Relaxed crystal structures

BaPtF6 (R-3), relaxed in r2SCAN:
{"group": "R-3", "cell": {"a": 7.376, "c": 7.243}, "sites": [["Ba", "3a", 0, 0, 0], ["Pt", "3b", 0, 0, 0.5], ["F", "18f", 0.2309, 0.0651, 0.3327]]}

ScIrTe6 (R-3), relaxed in r2SCAN:
{"group": "R-3", "cell": {"a": 10.672, "c": 7.571}, "sites": [["Ir", "3a", 0, 0, 0], ["Sc", "3b", 0, 0, 0.5], ["Te", "18f", 0.2089, 0.031, 0.2167]]}

SrPtF6 (R-3), relaxed in r2SCAN:
{"group": "R-3", "cell": {"a": 7.126, "c": 6.99}, "sites": [["Sr", "3a", 0, 0, 0], ["Pt", "3b", 0, 0, 0.5], ["F", "18f", 0.2345, 0.0655, 0.3222]]}

RaPtF6 (R-3), relaxed in r2SCAN:
{"group": "R-3", "cell": {"a": 7.507, "c": 7.396}, "sites": [["Ra", "3a", 0, 0, 0], ["Pt", "3b", 0, 0, 0.5], ["F", "18f", 0.2286, 0.0639, 0.338]]}

AcRhF6 (R-3), relaxed in r2SCAN:
{"group": "R-3", "cell": {"a": 7.099, "c": 7.024}, "sites": [["Ac", "3a", 0, 0, 0], ["Rh", "3b", 0, 0, 0.5], ["F", "18f", 0.2375, 0.0647, 0.3181]]}

BaPdF6 (R-3), relaxed in r2SCAN:
{"group": "R-3", "cell": {"a": 7.37, "c": 7.169}, "sites": [["Ba", "3a", 0, 0, 0], ["Pd", "3b", 0, 0, 0.5], ["F", "18f", 0.2304, 0.0664, 0.3359]]}

RaPdF6 (R-3), relaxed in r2SCAN:
{"group": "R-3", "cell": {"a": 7.49, "c": 7.332}, "sites": [["Ra", "3a", 0, 0, 0], ["Pd", "3b", 0, 0, 0.5], ["F", "18f", 0.2278, 0.0648, 0.3411]]}

BaNiF6 (R-3), relaxed in r2SCAN:
{"group": "R-3", "cell": {"a": 7.244, "c": 6.973}, "sites": [["Ba", "3a", 0, 0, 0], ["Ni", "3b", 0, 0, 0.5], ["F", "18f", 0.2227, 0.0702, 0.3484]]}
